Relaxed structures from a DFT study of HfCl4 adsorbed on bare Al(111)

They can include metastable forms and reference structures, such as a clean host or a free molecule. Learned potentials proposed many of the starting structures, and made any amorphous part.

A slab (Al64Cl4Hf), relaxed in r2SCAN+rVV10 with the first 32 atoms held:
69
Lattice="11.281 0 0 -5.6405 9.7697 0 0 0 28" pbc="T T F"
Al 0 1.628 5
Al 2.82 1.628 5
Al 5.641 1.628 5
Al 8.461 1.628 5
Al -1.41 4.071 5
Al 1.41 4.071 5
Al 4.23 4.071 5
Al 7.051 4.071 5
Al -2.82 6.513 5
Al 0 6.513 5
Al 2.82 6.513 5
Al 5.641 6.513 5
Al -4.23 8.956 5
Al -1.41 8.956 5
Al 1.41 8.956 5
Al 4.23 8.956 5
Al 1.41 0.814 7.303
Al 4.23 0.814 7.303
Al 7.051 0.814 7.303
Al 9.871 0.814 7.303
Al 0 3.257 7.303
Al 2.82 3.257 7.303
Al 5.641 3.257 7.303
Al 8.461 3.257 7.303
Al -1.41 5.699 7.303
Al 1.41 5.699 7.303
Al 4.23 5.699 7.303
Al 7.051 5.699 7.303
Al -2.82 8.141 7.303
Al 0 8.141 7.303
Al 2.82 8.141 7.303
Al 5.641 8.141 7.303
Al 2.815 0.013 9.598
Al 5.628 0.018 9.594
Al 1.408 2.445 9.605
Al 7.041 2.449 9.589
Al -1.411 2.452 9.599
Al 4.227 2.45 9.61
Al -2.822 4.902 9.583
Al 0.014 4.919 9.615
Al 2.833 4.892 9.603
Al 5.635 4.897 9.594
Al -4.231 7.335 9.595
Al -1.391 7.337 9.609
Al 1.393 7.33 9.639
Al 4.229 7.352 9.63
Al 2.836 9.756 9.632
Al 5.624 9.755 9.614
Al -0.02 1.622 11.901
Al 2.812 1.629 11.933
Al 8.455 1.649 11.894
Al 5.623 1.656 11.918
Al 1.412 4.043 11.906
Al -1.409 4.085 11.882
Al 4.249 4.062 11.922
Al 7.051 4.084 11.904
Al -2.817 6.526 11.885
Al 2.828 6.485 11.899
Al 5.652 6.5 11.904
Al -4.252 8.95 11.901
Al -1.445 8.991 11.893
Al 1.376 8.993 11.887
Al 0.017 6.544 12.204
Al 4.198 8.928 12.231
Hf 2.062 7.714 14.419
Cl -0.15 6.473 14.574
Cl 4.277 8.957 14.595
Cl 3.071 5.904 15.535
Cl 1.039 9.543 15.495

A slab (Al64Cl4Hf), relaxed in r2SCAN+rVV10 with the first 32 atoms held:
69
Lattice="11.281 0 0 -5.6405 9.7697 0 0 0 28" pbc="T T F"
Al 0 1.628 5
Al 2.82 1.628 5
Al 5.641 1.628 5
Al 8.461 1.628 5
Al -1.41 4.071 5
Al 1.41 4.071 5
Al 4.23 4.071 5
Al 7.051 4.071 5
Al -2.82 6.513 5
Al 0 6.513 5
Al 2.82 6.513 5
Al 5.641 6.513 5
Al -4.23 8.956 5
Al -1.41 8.956 5
Al 1.41 8.956 5
Al 4.23 8.956 5
Al 1.41 0.814 7.303
Al 4.23 0.814 7.303
Al 7.051 0.814 7.303
Al 9.871 0.814 7.303
Al 0 3.257 7.303
Al 2.82 3.257 7.303
Al 5.641 3.257 7.303
Al 8.461 3.257 7.303
Al -1.41 5.699 7.303
Al 1.41 5.699 7.303
Al 4.23 5.699 7.303
Al 7.051 5.699 7.303
Al -2.82 8.141 7.303
Al 0 8.141 7.303
Al 2.82 8.141 7.303
Al 5.641 8.141 7.303
Al -0.004 0.007 9.61
Al 2.811 0.006 9.589
Al 5.639 0.009 9.599
Al 8.458 0.002 9.605
Al -1.397 2.449 9.602
Al 1.404 2.453 9.593
Al 4.228 2.459 9.582
Al 7.064 2.477 9.615
Al -0.001 4.909 9.629
Al 2.82 4.893 9.595
Al 5.659 4.894 9.609
Al 8.443 4.887 9.638
Al -1.394 7.313 9.633
Al 1.393 7.312 9.614
Al 4.225 7.339 9.598
Al 7.038 7.344 9.594
Al 0.018 1.619 11.92
Al 2.821 1.64 11.902
Al 5.641 1.641 11.881
Al 8.461 1.599 11.906
Al -1.403 4.041 11.897
Al 1.421 4.057 11.903
Al 4.234 4.083 11.884
Al -2.856 6.549 11.89
Al 2.798 6.506 11.9
Al 5.605 6.547 11.893
Al 1.389 8.947 11.902
Al -4.248 8.982 11.919
Al -1.417 8.974 11.896
Al 4.221 8.955 11.932
Al 7.066 4.1 12.207
Al -0.033 6.483 12.235
Hf -2.169 5.264 14.418
Cl 6.896 4.029 14.577
Cl 0.047 6.507 14.598
Cl -1.16 3.443 15.516
Cl -3.188 7.088 15.507

A slab (Al64Cl4Hf), relaxed in r2SCAN+rVV10 with the first 32 atoms held:
69
Lattice="11.281 0 0 -5.6405 9.7697 0 0 0 28" pbc="T T F"
Al 0 1.628 5
Al 2.82 1.628 5
Al 5.641 1.628 5
Al 8.461 1.628 5
Al -1.41 4.071 5
Al 1.41 4.071 5
Al 4.23 4.071 5
Al 7.051 4.071 5
Al -2.82 6.513 5
Al 0 6.513 5
Al 2.82 6.513 5
Al 5.641 6.513 5
Al -4.23 8.956 5
Al -1.41 8.956 5
Al 1.41 8.956 5
Al 4.23 8.956 5
Al 1.41 0.814 7.303
Al 4.23 0.814 7.303
Al 7.051 0.814 7.303
Al 9.871 0.814 7.303
Al 0 3.257 7.303
Al 2.82 3.257 7.303
Al 5.641 3.257 7.303
Al 8.461 3.257 7.303
Al -1.41 5.699 7.303
Al 1.41 5.699 7.303
Al 4.23 5.699 7.303
Al 7.051 5.699 7.303
Al -2.82 8.141 7.303
Al 0 8.141 7.303
Al 2.82 8.141 7.303
Al 5.641 8.141 7.303
Al 2.806 0.01 9.612
Al 5.631 0.007 9.61
Al 8.449 0.008 9.626
Al 11.265 0.009 9.615
Al 7.04 2.449 9.621
Al 9.858 2.449 9.626
Al 1.396 2.452 9.623
Al 4.216 2.453 9.62
Al -0.011 4.892 9.625
Al 2.807 4.893 9.624
Al 5.625 4.893 9.621
Al 8.45 4.889 9.61
Al -1.42 7.333 9.611
Al 1.399 7.333 9.625
Al 4.215 7.335 9.623
Al 7.035 7.335 9.613
Al 2.802 1.639 11.948
Al 5.622 1.639 11.937
Al -1.426 4.081 11.949
Al 7.032 4.082 11.939
Al -2.84 6.526 11.925
Al 5.622 6.524 11.95
Al -4.247 8.966 11.93
Al -1.431 8.966 11.925
Al 1.393 8.965 11.949
Al -0.019 1.639 11.953
Al 8.443 1.639 11.959
Al 1.391 4.082 11.96
Al 4.211 4.082 11.953
Al -0.017 6.523 11.953
Al 2.801 6.524 11.96
Al 4.211 8.967 11.954
Cl -2.78 5.982 15.511
Cl -4.699 9.274 15.526
Cl -0.889 9.288 15.518
Hf -2.788 8.179 16.215
Cl -2.782 8.172 18.512

A slab (Al64Cl4Hf), relaxed in rev-vdW-DF2 with the first 32 atoms held:
69
Lattice="11.4311 0 0 -5.7155 9.8996 0 0 0 28.3724" pbc="T T F"
Al 0 1.65 5.066
Al 2.857 1.65 5.066
Al 5.716 1.65 5.066
Al 8.573 1.65 5.066
Al -1.429 4.125 5.066
Al 1.429 4.125 5.066
Al 4.286 4.125 5.066
Al 7.145 4.125 5.066
Al -2.857 6.6 5.066
Al 0 6.6 5.066
Al 2.857 6.6 5.066
Al 5.716 6.6 5.066
Al -4.286 9.075 5.066
Al -1.429 9.075 5.066
Al 1.429 9.075 5.066
Al 4.286 9.075 5.066
Al 1.429 0.825 7.4
Al 4.286 0.825 7.4
Al 7.145 0.825 7.4
Al 10.002 0.825 7.4
Al 0 3.3 7.4
Al 2.858 3.3 7.4
Al 5.716 3.3 7.4
Al 8.573 3.3 7.4
Al -1.429 5.775 7.4
Al 1.429 5.775 7.4
Al 4.286 5.775 7.4
Al 7.145 5.775 7.4
Al -2.857 8.249 7.4
Al 0 8.249 7.4
Al 2.858 8.249 7.4
Al 5.716 8.249 7.4
Al 0.014 0.001 9.742
Al 2.867 0 9.716
Al 5.735 0.002 9.737
Al -1.399 2.469 9.729
Al 1.444 2.478 9.714
Al 4.305 2.487 9.713
Al 7.175 2.502 9.743
Al 2.876 4.952 9.723
Al 5.748 4.953 9.727
Al -4.287 7.437 9.717
Al 1.43 7.402 9.739
Al 4.298 7.432 9.726
Al 2.873 9.891 9.74
Al 8.569 4.945 9.763
Al 0.017 4.968 9.75
Al -1.391 7.404 9.758
Al -1.382 4.062 12.046
Al -2.873 6.638 12.037
Al 0.052 1.623 12.091
Al 2.896 1.648 12.063
Al 8.596 1.592 12.084
Al 5.754 1.656 12.061
Al 1.474 4.092 12.062
Al 4.331 4.127 12.053
Al 2.849 6.571 12.07
Al 5.694 6.619 12.051
Al 1.424 9.038 12.085
Al -4.271 9.092 12.086
Al -1.401 9.077 12.067
Al 4.299 9.057 12.105
Al 7.194 4.149 12.377
Al -0.012 6.538 12.418
Hf -2.17 5.317 14.52
Cl 7.029 4.1 14.765
Cl 0.064 6.535 14.798
Cl -1.142 3.413 15.506
Cl -3.21 7.223 15.493

A slab (Al64Cl4Hf), relaxed in vdW-DF2 with the first 32 atoms held:
69
Lattice="11.5698 0 0 -5.7849 10.0198 0 0 0 28.7168" pbc="T T F"
Al 0 1.67 5.128
Al 2.892 1.67 5.128
Al 5.785 1.67 5.128
Al 8.678 1.67 5.128
Al -1.446 4.175 5.128
Al 1.446 4.175 5.128
Al 4.338 4.175 5.128
Al 7.231 4.175 5.128
Al -2.892 6.68 5.128
Al 0 6.68 5.128
Al 2.892 6.68 5.128
Al 5.785 6.68 5.128
Al -4.338 9.185 5.128
Al -1.446 9.185 5.128
Al 1.446 9.185 5.128
Al 4.338 9.185 5.128
Al 1.446 0.835 7.49
Al 4.338 0.835 7.49
Al 7.231 0.835 7.49
Al 10.124 0.835 7.49
Al 0 3.34 7.49
Al 2.892 3.34 7.49
Al 5.785 3.34 7.49
Al 8.678 3.34 7.49
Al -1.446 5.845 7.49
Al 1.446 5.845 7.49
Al 4.338 5.845 7.49
Al 7.231 5.845 7.49
Al -2.892 8.349 7.49
Al 0 8.349 7.49
Al 2.892 8.349 7.49
Al 5.785 8.349 7.49
Al 1.465 2.505 9.819
Al 4.364 2.511 9.83
Al 7.269 2.528 9.849
Al 2.915 5.009 9.827
Al 5.827 5.009 9.821
Al -4.312 7.512 9.846
Al 1.453 7.489 9.837
Al 4.366 7.521 9.826
Al -5.761 10.018 9.848
Al -2.871 10.008 9.832
Al -1.411 2.511 9.865
Al 0.007 5.024 9.87
Al -1.408 7.476 9.902
Al 0.029 10.008 9.863
Al 2.921 10.01 9.851
Al -2.89 5.005 9.952
Al 0.068 1.642 12.226
Al 8.712 1.607 12.242
Al 2.946 1.661 12.201
Al 5.842 1.672 12.226
Al 1.502 4.14 12.185
Al 4.398 4.173 12.185
Al 2.914 6.644 12.189
Al 5.789 6.686 12.178
Al 1.468 9.138 12.238
Al -4.298 9.191 12.221
Al -1.392 9.174 12.24
Al 4.378 9.162 12.235
Al -1.392 4.132 12.284
Al -2.871 6.698 12.305
Al 7.264 4.192 12.642
Al 0.065 6.623 12.685
Hf -2.14 5.378 14.887
Cl 7.135 4.167 15.084
Cl 0.166 6.589 15.108
Cl -1.126 3.443 15.914
Cl -3.132 7.283 15.985
